Relaxed point defects in YAgBr4 (Cmmm)

Each is one defect in a periodic cell, named by the atoms that it adds and removes. Nearby atoms may have rearranged, and its site needn't be the most stable one. Unless it was free, the lattice is the bulk crystal's, which may come from another functional.

Ca in place of one Y atom (Ag8Br32CaY7, charge -1), relaxed in r2SCAN:
48
Lattice="0 -9.2341 -8.3691 0 9.2341 -8.3691 9.961 0 -8.3691" pbc="T T T"
Br 8.046 0.015 -22.925
Br 9.943 -2.774 -20.847
Ag 9.955 -4.678 -18.825
Ag 4.818 -0.001 -18.837
Br 8.035 0.014 -18.823
Br 9.945 -2.751 -16.739
Br 5 -1.85 -16.739
Y 9.96 0.001 -16.738
Br 4.974 1.851 -16.74
Br 9.95 6.406 -16.739
Ag 9.959 -4.68 -14.653
Br 8.028 0.013 -14.661
Br 3.081 -4.607 -14.645
Br 6.877 -4.625 -14.644
Br 1.91 -0.013 -14.559
Ag 4.813 -0.001 -14.643
Br 3.08 4.629 -14.644
Br 6.878 4.605 -14.645
Br 4.96 -7.372 -12.553
Y 4.978 -4.615 -12.555
Br 9.939 -2.776 -12.631
Br 4.996 -1.859 -12.554
Br 4.96 1.86 -12.555
Y 4.979 4.617 -12.556
Br 4.995 7.374 -12.555
Y 0 0.002 -12.54
Br 0.019 2.779 -12.478
Br 8.047 0.019 -10.553
Br 3.081 -4.604 -10.464
Br 6.876 -4.628 -10.464
Br 1.925 -0.009 -10.453
Ag 5.142 0.001 -10.465
Br 3.082 4.627 -10.464
Br 6.874 4.608 -10.464
Ag 0 4.682 -10.457
Br 0.011 -6.404 -8.369
Y 4.978 -4.616 -8.368
Br 4.985 -1.85 -8.368
Ca 9.956 0.001 -8.369
Br 4.96 1.852 -8.369
Br 0.018 2.753 -8.37
Y 4.979 4.618 -8.368
Br 1.933 -0.008 -6.291
Ag 5.142 0.002 -6.271
Ag 0.002 4.681 -6.282
Br 0.016 2.78 -4.261
Y 0 0.002 -4.208
Br 1.91 -0.014 -2.18
